Relaxed crystal structures

Lu4O5 (P63/mmc), relaxed in r2SCAN:
{"group": "P6_3/mmc", "cell": {"a": 3.631, "c": 24.216}, "sites": [["Lu", "2a", 0, 0, 0], ["Lu", "2c", "1/3", "2/3", 0.25], ["Lu", "4f", "1/3", "2/3", 0.6252], ["O", "2d", "1/3", "2/3", 0.75], ["O", "4f", "1/3", "2/3", 0.1591], ["O", "4f", "1/3", "2/3", 0.5394]]}

Lu4O5 (Pbca), relaxed in r2SCAN:
{"group": "Pbca", "cell": {"a": 10.349, "b": 10.414, "c": 10.377}, "sites": [["Lu", "8c", 0.246, 0.2505, 0.2447], ["Lu", "8c", 0.9745, -0.0049, 0.2528], ["Lu", "8c", 0.2503, 0.9733, 0.0005], ["Lu", "8c", 0.0016, 0.2506, 0.9657], ["O", "8c", 0.3777, 0.39, 0.1466], ["O", "8c", 0.1504, 0.3804, 0.3863], ["O", "8c", 0.8908, 0.65, 0.884], ["O", "8c", 0.8741, 0.893, 0.6519], ["O", "8c", 0.649, 0.8806, 0.8864]]}

Lu4O5 (I4/m), relaxed in r2SCAN:
{"group": "I4/m", "cell": {"a": 7.303, "c": 4.554}, "sites": [["Lu", "8h", 0.3953, 0.2082, 0], ["O", "8h", 0.1013, 0.3147, 0], ["O", "2b", 0, 0, 0.5]]}

Lu4O5 (C2/m), relaxed in r2SCAN:
{"group": "C2/m", "cell": {"a": 13.668, "b": 3.469, "c": 13.029, "beta": 120.99}, "sites": [["Lu", "4i", 0.6424, 0, 0.5101], ["Lu", "4i", 0.863, 0, 0.7679], ["Lu", "4i", 0.113, 0, 0.7288], ["Lu", "4i", 0.3874, 0, 0.0291], ["O", "4i", 0.2264, 0, 0.6567], ["O", "4i", 0.4205, 0, 0.8851], ["O", "4i", 0.8519, 0, 0.5916], ["O", "4i", 0.5442, 0, 0.6176], ["O", "4i", 0.9473, 0, 0.1476]]}

LuO (P-3m1), relaxed in r2SCAN:
{"group": "P-3m1", "cell": {"a": 3.619, "c": 6.099}, "sites": [["Lu", "2d", "1/3", "2/3", 0.2641], ["O", "2d", "1/3", "2/3", 0.6423]]}

Lu4O5 (C2), relaxed in r2SCAN:
{"group": "C2", "cell": {"a": 14.679, "b": 10.352, "c": 10.384, "beta": 134.88}, "sites": [["Lu", "2a", 0, 0, 0], ["Lu", "2a", 0, 0.488, 0], ["Lu", "2b", 0, 0.4425, 0.5], ["Lu", "2b", 0, 0.9417, 0.5], ["Lu", "4c", 0.0286, 0.7241, 0.2816], ["Lu", "4c", 0.0316, 0.2211, 0.7818], ["Lu", "4c", 0.2458, 0.2262, 0.7465], ["Lu", "4c", 0.2465, 0.9687, 0.9677], ["Lu", "4c", 0.2498, 0.2205, 0.2514], ["Lu", "4c", 0.2496, 0.4692, 0.5304], ["O", "4c", 0.1104, 0.093, 0.7105], ["O", "4c", 0.11, 0.5926, 0.5085], ["O", "4c", 0.1114, 0.3502, 0.011], ["O", "4c", 0.1113, 0.8485, 0.2114], ["O", "4c", 0.1184, 0.8199, 0.756], ["O", "4c", 0.12, 0.1213, 0.2616], ["O", "4c", 0.1197, 0.319, 0.4803], ["O", "4c", 0.1503, 0.0784, 0.0221], ["O", "4c", 0.1496, 0.8625, 0.5185], ["O", "4c", 0.1508, 0.364, 0.779]]}

Lu4O5 (P-3), relaxed in r2SCAN:
{"group": "P-3", "cell": {"a": 5.626, "c": 29.512}, "sites": [["Lu", "2d", "1/3", "2/3", 0.0121], ["Lu", "2d", "1/3", "2/3", 0.1558], ["Lu", "2d", "1/3", "2/3", 0.2638], ["Lu", "2d", "1/3", "2/3", 0.4021], ["Lu", "2c", 0, 0, 0.0718], ["Lu", "2c", 0, 0, 0.1799], ["Lu", "2c", 0, 0, 0.3235], ["Lu", "2c", 0, 0, 0.4339], ["Lu", "2d", "1/3", "2/3", 0.904], ["Lu", "2d", "1/3", "2/3", 0.7599], ["Lu", "2d", "1/3", "2/3", 0.6515], ["Lu", "2d", "1/3", "2/3", 0.5125], ["O", "6g", 0.372, 0.3333, 0.042], ["O", "6g", 0.2946, -0.0003, 0.1259], ["O", "6g", 0.0382, 0.6667, 0.2099], ["O", "6g", 0.9622, 0.3362, 0.2941], ["O", "6g", 0.7119, 0.0011, 0.3774]]}

Lu4O5 (Cc), relaxed in r2SCAN:
{"group": "Cc", "cell": {"a": 14.641, "b": 10.395, "c": 10.359, "beta": 134.89}, "sites": [["Lu", "4a", 0, 0.0011, 0], ["Lu", "4a", 0.0001, 0.2185, 0.7496], ["Lu", "4a", 0.2195, 0.2486, 0.7154], ["Lu", "4a", 0.2479, 0.0007, 0.5238], ["Lu", "4a", 0.2536, 0.4987, 0.9764], ["Lu", "4a", 0.2798, 0.2487, 0.2758], ["Lu", "4a", 0.4965, 0.0028, 0.4849], ["Lu", "4a", 0.4974, 0.221, 0.7455], ["O", "4a", 0.0954, 0.1282, 0.4515], ["O", "4a", 0.1304, 0.138, 0.029], ["O", "4a", 0.1401, 0.1016, 0.7668], ["O", "4a", 0.1409, 0.3973, 0.5088], ["O", "4a", 0.3621, 0.0987, 0.4855], ["O", "4a", 0.3616, 0.4013, 0.2311], ["O", "4a", 0.3683, 0.3586, 0.9657], ["O", "4a", 0.3688, 0.1385, 0.7666], ["O", "4a", 0.3947, 0.3699, 0.5352], ["O", "4a", 0.3974, 0.1312, 0.251]]}

Lu4O5 (P-1), relaxed in r2SCAN:
{"group": "P-1", "cell": {"a": 10.378, "b": 10.368, "c": 10.363, "alpha": 90.23, "beta": 90, "gamma": 90.15}, "sites": [["Lu", "2i", 0.2475, 0.2477, 0.2469], ["Lu", "2i", 0.2555, 0.7455, 0.7504], ["Lu", "2i", 0.7507, 0.2503, 0.745], ["Lu", "2i", 0.7469, 0.749, 0.2536], ["Lu", "2i", 0.9857, -0.0091, 0.254], ["Lu", "2i", 0.469, -0.0006, 0.2503], ["Lu", "2i", 0.4705, 0.4996, 0.75], ["Lu", "2i", 0.9695, 0.5007, 0.7502], ["Lu", "2i", 0.2534, 0.975, -0.0016], ["Lu", "2i", 0.2504, 0.4673, -0.0005], ["Lu", "2i", 0.7505, 0.468, 0.5007], ["Lu", "2i", 0.7494, 0.9703, 0.501], ["Lu", "2i", -0.0028, 0.2549, 0.9739], ["Lu", "2i", 0.002, 0.2522, 0.4719], ["Lu", "2i", 0.5011, 0.7508, 0.47], ["Lu", "2i", 0.4987, 0.7501, 0.9704], ["O", "2i", 0.3889, 0.1517, 0.3777], ["O", "2i", 0.8924, 0.6502, 0.8813], ["O", "2i", 0.6067, 0.3494, 0.3779], ["O", "2i", 0.6062, 0.6512, 0.1221], ["O", "2i", 0.1114, 0.149, 0.6227], ["O", "2i", 0.8937, 0.3536, 0.6191], ["O", "2i", 0.3858, 0.8491, 0.1215], ["O", "2i", 0.3785, 0.3905, 0.151], ["O", "2i", 0.8814, 0.8894, 0.6489], ["O", "2i", 0.3791, 0.6093, 0.3497], ["O", "2i", 0.1216, 0.6112, 0.6508], ["O", "2i", 0.6216, 0.111, 0.1503], ["O", "2i", 0.6196, 0.8911, 0.3505], ["O", "2i", 0.1203, 0.3866, 0.8486], ["O", "2i", 0.1531, 0.3789, 0.3894], ["O", "2i", 0.6484, 0.8806, 0.8934], ["O", "2i", 0.3477, 0.3794, 0.6079], ["O", "2i", 0.6464, 0.1194, 0.6065], ["O", "2i", 0.1529, 0.6209, 0.1111], ["O", "2i", 0.3499, 0.6187, 0.8914]]}

Lu4O5 (I212121), relaxed in r2SCAN:
{"group": "I2_12_12_1", "cell": {"a": 10.339, "b": 10.39, "c": 10.345}, "sites": [["Lu", "8d", 0.25, 0.2537, 0.2514], ["Lu", "4a", 0.9698, 0, 0.25], ["Lu", "4a", 0.4762, 0, 0.25], ["Lu", "4b", 0.25, 0.9747, 0], ["Lu", "4b", 0.25, 0.4704, 0], ["Lu", "4c", 0, 0.25, 0.965], ["Lu", "4c", 0, 0.25, 0.4664], ["O", "8d", 0.607, 0.847, 0.6209], ["O", "8d", 0.377, 0.3915, 0.1494], ["O", "8d", 0.6239, 0.6088, 0.8525], ["O", "8d", 0.149, 0.3811, 0.389], ["O", "8d", 0.8485, 0.6196, 0.6145]]}

Lu4O5 (C2/m), relaxed in r2SCAN:
{"group": "C2/m", "cell": {"a": 13.299, "b": 3.581, "c": 12.473, "beta": 117.82}, "sites": [["Lu", "4i", 0.3724, 0, 0.5188], ["Lu", "4i", 0.8738, 0, 0.7667], ["Lu", "4i", 0.1187, 0, 0.7231], ["Lu", "4i", 0.3823, 0, 0.0263], ["O", "4i", 0.2502, 0, 0.6213], ["O", "4i", 0.4229, 0, 0.8787], ["O", "4i", 0.925, 0, 0.6272], ["O", "4i", 0.5714, 0, 0.618], ["O", "4i", 0.9322, 0, 0.1352]]}

Lu4O5 (P1), relaxed in r2SCAN:
{"group": "P1", "cell": {"a": 7.027, "b": 6.911, "c": 8.468, "alpha": 89.99, "beta": 100.32, "gamma": 75.77}, "sites": [["Lu", "1a", 0.269, 0.183, 0.49], ["Lu", "1a", 0.2695, 0.6769, 0.4899], ["Lu", "1a", 0.7226, 0.8165, 0.5166], ["Lu", "1a", 0.7243, 0.3162, 0.517], ["Lu", "1a", 0.3805, 0.1557, 0.1376], ["Lu", "1a", 0.3813, 0.648, 0.1378], ["Lu", "1a", 0.617, 0.8425, 0.8648], ["Lu", "1a", 0.6189, 0.3428, 0.8655], ["Lu", "1a", 0.9247, 0.0158, 0.2008], ["Lu", "1a", 0.9321, 0.5144, 0.1957], ["Lu", "1a", 0.0668, 0.9804, 0.8118], ["Lu", "1a", 0.0678, 0.4804, 0.8064], ["O", "1a", 0.2554, 0.4324, 0.2866], ["O", "1a", 0.7422, 0.062, 0.7178], ["O", "1a", 0.7427, 0.5612, 0.7168], ["O", "1a", 0.6543, 0.0839, 0.0318], ["O", "1a", 0.6531, 0.5835, 0.032], ["O", "1a", 0.3493, 0.9101, 0.9722], ["O", "1a", 0.3469, 0.4101, 0.9702], ["O", "1a", 0.5837, 0.1006, 0.3778], ["O", "1a", 0.5801, 0.6029, 0.3794], ["O", "1a", 0.412, 0.8945, 0.6195], ["O", "1a", 0.4112, 0.3942, 0.6263], ["O", "1a", 0.937, 0.7618, 0.3474], ["O", "1a", 0.9359, 0.2644, 0.3471], ["O", "1a", 0.0571, 0.2314, 0.6591], ["O", "1a", 0.0578, 0.7343, 0.6596]]}

Lu4O5 (I212121), relaxed in r2SCAN+rVV10:
{"group": "I2_12_12_1", "cell": {"a": 10.307, "b": 10.359, "c": 10.308}, "sites": [["Lu", "8d", 0.2501, 0.2537, 0.2518], ["Lu", "4a", 0.97, 0, 0.25], ["Lu", "4a", 0.476, 0, 0.25], ["Lu", "4b", 0.25, 0.9749, 0], ["Lu", "4b", 0.25, 0.4703, 0], ["Lu", "4c", 0, 0.25, 0.9651], ["Lu", "4c", 0, 0.25, 0.4671], ["O", "8d", 0.607, 0.8468, 0.6212], ["O", "8d", 0.377, 0.3916, 0.1495], ["O", "8d", 0.6239, 0.6087, 0.8525], ["O", "8d", 0.1489, 0.381, 0.3895], ["O", "8d", 0.8484, 0.6198, 0.6145]]}

Lu4O5 (C2/m), relaxed in r2SCAN+rVV10:
{"group": "C2/m", "cell": {"a": 13.589, "b": 3.459, "c": 13.001, "beta": 121.01}, "sites": [["Lu", "4i", 0.6425, 0, 0.5104], ["Lu", "4i", 0.8629, 0, 0.7679], ["Lu", "4i", 0.1125, 0, 0.7286], ["Lu", "4i", 0.3868, 0, 0.0287], ["O", "4i", 0.2267, 0, 0.6565], ["O", "4i", 0.4204, 0, 0.8852], ["O", "4i", 0.8529, 0, 0.5922], ["O", "4i", 0.5445, 0, 0.6172], ["O", "4i", 0.947, 0, 0.1474]]}

Lu4O5 (I4cm), relaxed in r2SCAN:
{"group": "I4cm", "cell": {"a": 10.353, "c": 10.382}, "sites": [["Lu", "4a", 0, 0, 0], ["Lu", "4b", 0.5, 0, 0.0667], ["Lu", "8c", 0.2337, 0.7337, 0.0338], ["Lu", "16d", 0.0164, 0.249, 0.284], ["O", "8c", 0.103, 0.603, 0.9133], ["O", "8c", 0.1311, 0.6311, 0.1895], ["O", "8c", 0.1408, 0.6408, 0.6438], ["O", "16d", 0.1253, 0.149, 0.9045]]}
